Relaxed structures: ScCuSnS3

The amount of Cl in ScCuSnS3 was varied, by putting it in place of one S atom (next to 1 Cu, 2 Sc and 1 Sn) in cells of 36, 24 and 12 atoms. In each cell the atoms and the lattice relaxed.

Cl substituting for S (next to 1 Cu, 2 Sc and 1 Sn) in ScCuSnS3 (Cmc21), 5.56% Cl, relaxed in r2SCAN:
36
Lattice="5.6969 6.52 -0.022 -5.6969 6.52 -0.022 0 -0.0331 9.862" pbc="T T T"
S -3.798 5.677 0.009
S -0.02 5.689 -0.008
S 3.818 5.689 -0.008
Cl 1.899 8.105 1.924
S 0.01 1.591 2.009
S -1.909 8.111 1.987
Sc -3.798 6.403 2.542
Sc -0.071 6.404 2.523
Sc 3.869 6.404 2.523
S -1.859 4.696 3.033
S 1.899 4.715 2.994
S -0.04 11.216 3.011
Sn -0.035 3.001 4.224
Sn -1.864 9.521 4.202
Cu -1.889 5.993 4.904
Cu 1.899 5.999 4.863
S 0.016 7.375 4.938
S 3.782 7.375 4.938
Cu -0.01 12.513 4.882
S -3.798 7.338 4.951
Sn 1.899 9.743 5.474
S -1.944 4.795 6.916
S 1.899 4.853 6.877
S 0.045 11.315 6.894
Sc 0.006 6.519 7.381
Sc 3.792 6.519 7.381
Sc -3.798 6.583 7.42
S -1.878 8.327 7.943
S 1.899 8.323 7.917
S -0.021 1.807 7.965
Sn 1.899 3.422 9.09
Sn -1.827 3.553 9.3
Sn -0.072 10.072 9.278
Cu 1.899 6.9 9.723
Cu -0.002 0.508 9.82
Cu -1.897 7.028 9.798

Cl substituting for S (next to 1 Cu, 2 Sc and 1 Sn) in ScCuSnS3 (Cmc21), 5.56% Cl, relaxed in PBEsol:
36
Lattice="5.6061 6.3811 -0.0044 -5.6061 6.3811 -0.0044 0 -0.0066 9.6135" pbc="T T T"
S -3.737 5.478 0.016
S -0.018 5.466 0.012
S 3.755 5.466 0.012
S -0.016 1.683 1.912
Cl 1.869 7.993 1.866
S -1.853 8.064 1.908
Sc -3.737 6.381 2.432
Sc -0.087 6.308 2.462
Sc 3.825 6.308 2.462
S -1.89 4.616 2.947
S 1.869 4.63 2.904
S 0.021 10.997 2.942
Sn -0.01 3.035 4.31
Sn -1.859 9.416 4.306
Cu -1.857 5.921 4.802
Cu 1.869 5.903 4.771
S -3.737 7.311 4.832
S 0.022 7.31 4.815
S 3.715 7.31 4.815
Cu -0.012 12.302 4.798
Sn 1.869 9.72 5.072
S -1.892 4.671 6.743
S 1.869 4.666 6.702
S 0.023 11.052 6.738
Sc -3.737 6.411 7.239
Sc 0.021 6.352 7.188
Sc 3.716 6.352 7.188
S -0.024 1.773 7.727
S 1.869 8.137 7.707
S -1.845 8.154 7.723
Sn 1.869 3.298 9.135
Sn -1.817 3.333 9.166
Sn -0.052 9.714 9.162
Cu 1.869 6.736 9.485
Cu 0.009 0.471 9.579
Cu -1.878 6.853 9.575

Cl substituting for S (next to 1 Cu, 2 Sc and 1 Sn) in ScCuSnS3 (Cmc21), 8.33% Cl, relaxed in r2SCAN:
24
Lattice="1.8758 -6.5693 0.0378 -7.5945 -0.0267 0.0081 3.8078 0.0733 -9.8572" pbc="T T T"
S -1.873 -0.792 -9.842
S 1.942 -0.806 -9.834
S -1.905 -4.955 -7.803
Cl 1.914 -4.96 -7.824
Sc -1.94 -0.091 -7.298
Sc 1.991 -0.127 -7.28
S -3.704 -1.851 -6.87
S 0.022 -1.766 -6.829
Sn -2.024 -3.642 -5.526
Cu 0.003 -0.408 -4.968
S -0.059 -5.752 -4.854
S -3.781 -5.686 -4.864
Sn 1.581 -2.849 -4.853
Cu -3.877 -0.646 -4.943
S -3.751 -1.672 -2.878
S 0.049 -1.645 -2.924
Sc -3.769 -6.509 -2.406
Sc -0.017 -6.498 -2.402
S 1.891 -4.731 -1.852
S -1.873 -4.731 -1.831
Sn 0.031 -3.087 -0.619
Sn -3.782 -2.93 -0.565
Cu -1.895 -6.144 -0.079
Cu -5.709 -6.074 0.003

Cl substituting for S (next to 1 Cu, 2 Sc and 1 Sn) in ScCuSnS3 (Cmc21), 8.33% Cl, relaxed in PBEsol:
24
Lattice="1.8664 -6.3915 -0.0009 -7.4895 -0.0069 0.0089 3.7564 0.0054 -9.6239" pbc="T T T"
S -1.873 -0.895 -9.615
S 1.888 -0.912 -9.597
Cl 1.88 -4.776 -7.718
S -1.888 -4.742 -7.718
Sc -1.921 -0.08 -7.157
Sc 1.93 -0.105 -7.126
S -3.71 -1.791 -6.665
S -0.015 -1.764 -6.709
Sn -1.834 -3.411 -5.346
S 0.028 -5.485 -4.798
S -3.756 -5.448 -4.793
Cu -3.743 -0.452 -4.818
Cu 0.036 -0.467 -4.848
Sn 1.867 -2.919 -4.595
S -3.735 -1.724 -2.881
S -0.009 -1.71 -2.883
Sc -3.746 -6.385 -2.42
Sc -0.013 -6.378 -2.401
S -1.868 -4.609 -1.872
S 1.854 -4.605 -1.902
Sn 0.007 -3.068 -0.492
Sn -3.77 -3.039 -0.478
Cu -1.875 -6.013 -0.126
Cu -5.636 -5.944 -0.039

Cl substituting for S (next to 1 Cu, 2 Sc and 1 Sn) in ScCuSnS3 (Cmc21), 16.7% Cl, relaxed in r2SCAN:
12
Lattice="-3.6563 0.2749 -0.0317 -1.3321 -7.2389 -0.1685 0.0716 0.2474 9.8499" pbc="T T T"
S -1.552 -0.618 0
Cl -4.533 -5.32 1.774
Sc -1.519 -0.043 2.523
S -3.477 -1.563 2.96
S -2.801 -6.29 4.694
Cu -3.394 -0.273 4.852
Sn -3.645 -3.348 5.044
S -3.44 -1.337 6.945
Sc -2.788 -6.852 7.191
S -4.475 -4.953 7.564
Sn -4.099 -2.738 9.143
Cu -4.556 -6.163 9.473

Cl substituting for S (next to 1 Cu, 2 Sc and 1 Sn) in ScCuSnS3 (Cmc21), 16.7% Cl, relaxed in PBEsol:
12
Lattice="-3.5903 0.2871 -0.0266 -1.2769 -7.1501 -0.1893 0.0594 0.2776 9.7115" pbc="T T T"
S -1.542 -0.638 -0.005
Cl -4.411 -5.193 1.705
Sc -1.494 -0.016 2.474
S -3.427 -1.527 2.916
S -2.707 -6.14 4.59
Cu -3.33 -0.232 4.783
Sn -3.605 -3.332 5.001
S -3.377 -1.289 6.844
Sc -2.715 -6.752 7.057
S -4.364 -4.832 7.431
Sn -4.003 -2.676 9.059
Cu -4.458 -6.033 9.335
